Relaxed structures: I-42m Cu2CdSiTe4(001) on Pm-3m BaZrO3(100)

1 cell of Cu2CdSiTe4(001) on 2 of BaZrO3(100), with [100] along [011]; the film is strained by −3.1% and −3.1% in the plane and +4.1% along its normal. The learned potential PET-MAD placed the film on the substrate, for up to three pairs of terminations. DFT then relaxed up to 6 Å on each side of the interface, with the rest of the substrate held and the rest of the film rigid, and the same atoms of each slab alone.

The interface (10 Ba, 4 Cd, 8 Cu, 30 O, 4 Si, 16 Te and 10 Zr atoms), relaxed in r2SCAN+rVV10:
82
Lattice="4.1947 4.1947 0 -4.1947 4.1947 0 0 0 57.6" pbc="T T F"
O 2.089 2.092 7.008
O 2.089 6.287 7.008
Ba -4.188 4.197 7.157
Ba 0.007 4.197 7.157
Zr -2.097 2.097 9.049
Zr -2.097 6.291 9.049
O -0.001 2.091 9.075
O -2.1 4.192 9.075
O 2.095 4.192 9.075
O -0.001 6.285 9.075
Ba -4.195 4.194 11.222
Ba 0 4.194 11.222
O -2.098 6.291 11.2
O 2.097 6.29 11.2
Zr -2.097 2.097 13.289
O 0 2.097 13.289
Zr 2.097 2.097 13.289
O -2.097 4.195 13.289
O 2.097 4.195 13.289
O 0 6.292 13.289
Ba 0 0 15.386
O -2.097 2.097 15.386
O 2.097 2.097 15.386
Ba 0 4.195 15.386
Zr -2.097 2.097 17.484
O 0 2.097 17.484
Zr 2.097 2.097 17.484
O -2.097 4.195 17.484
O 2.097 4.195 17.484
O 0 6.292 17.484
Ba 0 0 19.581
O -2.097 2.097 19.581
O 2.097 2.097 19.581
Ba 0 4.195 19.581
O -2.112 4.195 21.617
O 0 6.277 21.644
Zr -2.099 2.102 21.664
O 0 2.111 21.68
O 2.112 4.195 21.718
Zr -2.095 6.287 21.664
O -2.133 2.207 23.776
Ba -4.172 4.192 23.822
Ba -0.021 4.198 23.822
O -2.06 6.183 23.776
O 2.097 4.195 25.625
O 0.001 2.096 25.698
Zr 2.093 2.148 25.782
Zr 2.102 6.242 25.782
O 0.001 6.294 25.811
O -2.094 4.195 25.912
Cu -2.089 4.194 27.84
Te -1.942 1.955 28.975
Te 1.962 2.239 28.975
Si 0.01 2.097 30.571
Cd 0.011 6.291 30.612
Te 0.011 0.17 32.222
Te 0.003 4.024 32.222
Cu -2.092 4.194 33.637
Cu 2.103 4.197 33.638
Te -1.92 6.291 35.061
Te 1.951 6.295 35.066
Cd 0.017 2.093 36.704
Si 0.013 6.29 36.704
Te 0.007 4.351 38.343
Te 0.005 8.225 38.344
Cu -2.091 4.197 39.772
Cu 2.103 4.194 39.77
Te -1.92 2.096 41.194
Te 1.95 2.1 41.199
Si 0.013 2.095 42.837
Cd 0.017 6.288 42.837
Te 0.007 0.157 44.476
Te 0.005 4.03 44.478
Cu -2.092 4.194 45.904
Cu 2.103 4.197 45.905
Te -1.95 6.308 47.324
Te 1.976 6.279 47.328
Si 0.011 6.289 48.93
Cd 0.014 2.099 49.061
Te -3.889 3.955 50.618
Cu 2.111 4.191 50.646
Te -0.278 4.432 50.624

The strained slab of I-42m Cu2CdSiTe4(001) alone (4 Cd, 8 Cu, 4 Si and 16 Te atoms), relaxed in r2SCAN+rVV10:
32
Lattice="4.1947 4.1947 0 -4.1947 4.1947 0 0 0 35.84" pbc="T T F"
Cu -2.088 4.19 7.022
Te 1.885 2.377 7.06
Te 2.338 6.004 7.062
Cd 0.014 6.287 8.651
Si 0.015 2.093 8.762
Te 0.027 0.131 10.37
Te -0.005 4.053 10.37
Cu -2.088 4.186 11.788
Cu 2.108 4.19 11.79
Te -1.916 6.283 13.212
Te 1.955 6.287 13.217
Cd 0.022 2.086 14.855
Si 0.018 6.283 14.855
Te 0.011 4.344 16.494
Te 0.01 8.218 16.496
Cu -2.087 4.19 17.923
Cu 2.107 4.186 17.922
Te -1.916 2.088 19.346
Te 1.955 2.092 19.351
Si 0.018 2.088 20.989
Cd 0.022 6.28 20.988
Te 0.011 0.149 22.628
Te 0.01 4.023 22.629
Cu -2.088 4.186 24.055
Cu 2.108 4.19 24.057
Te -1.945 6.3 25.476
Te 1.98 6.271 25.479
Si 0.016 6.282 27.081
Cd 0.018 2.091 27.212
Te -3.885 3.948 28.769
Cu 2.115 4.184 28.798
Te -0.273 4.424 28.775

The interface (10 Ba, 4 Cd, 8 Cu, 30 O, 4 Si, 16 Te and 10 Zr atoms), relaxed in r2SCAN+rVV10:
82
Lattice="4.1947 4.1947 0 -4.1947 4.1947 0 0 0 57.6" pbc="T T F"
O 0.002 2.095 7.015
O -2.094 4.192 7.017
O 2.101 4.192 7.017
Zr -2.099 6.288 7.043
O 0.002 6.289 7.015
Zr 2.095 6.288 7.043
O -2.095 2.096 9.026
Ba -0.002 4.192 8.95
Ba 4.193 4.192 8.95
O -2.095 6.29 9.026
O 0.001 2.095 11.136
Zr 2.095 2.096 11.146
O -2.094 4.194 11.138
O 2.1 4.194 11.138
O 0.001 6.289 11.136
Zr 2.095 6.291 11.146
Ba 0 0 13.221
O -2.097 2.097 13.221
O 2.097 2.097 13.221
Ba 0 4.195 13.221
Zr -2.097 2.097 15.318
O 0 2.097 15.318
Zr 2.097 2.097 15.318
O -2.097 4.195 15.318
O 2.097 4.195 15.318
O 0 6.292 15.318
Ba 0 0 17.416
O -2.097 2.097 17.416
O 2.097 2.097 17.416
Ba 0 4.195 17.416
Zr -2.097 2.097 19.513
O 0 2.097 19.513
Zr 2.097 2.097 19.513
O -2.097 4.195 19.513
O 2.097 4.195 19.513
O 0 6.292 19.513
Ba -0.004 0.004 21.583
Ba -0.005 4.196 21.584
O -2.071 6.276 21.618
O 2.083 6.298 21.599
Zr 2.083 2.1 23.709
O 0.01 2.251 23.669
O -2.264 4.203 23.742
O 2.254 4.183 23.691
O -0.015 6.14 23.776
Zr 2.082 6.29 23.757
O -1.956 2.051 25.744
Ba -0.05 4.163 25.719
Ba 4.138 4.232 25.703
O 2.044 2.125 25.831
Cu 2.045 2.13 27.734
Te -1.964 4.09 28.909
Te 1.816 4.366 28.905
Cd 4.12 4.217 30.495
Si -0.071 4.216 30.582
Te -0.076 2.258 32.184
Te -0.081 6.175 32.183
Cu 2.018 2.119 33.602
Cu 2.018 6.318 33.604
Te -2.329 4.22 35.032
Te 2.19 4.216 35.027
Cd -0.068 4.213 36.669
Si 4.123 4.216 36.67
Te -0.08 1.956 38.31
Te -0.078 6.472 38.308
Cu 2.018 2.123 39.737
Cu 2.018 6.314 39.736
Te -2.005 4.216 41.16
Te 1.865 4.22 41.165
Si -0.072 4.216 42.803
Cd 4.127 4.213 42.803
Te -0.078 2.277 44.442
Te -0.08 6.151 44.444
Cu 2.018 2.119 45.869
Cu 2.018 6.318 45.871
Te -2.304 4.204 47.294
Te 2.16 4.233 47.29
Si 4.121 4.215 48.895
Cd -0.071 4.219 49.026
Te 0.221 1.881 50.584
Cu 2.026 6.312 50.612
Te -0.363 6.552 50.59
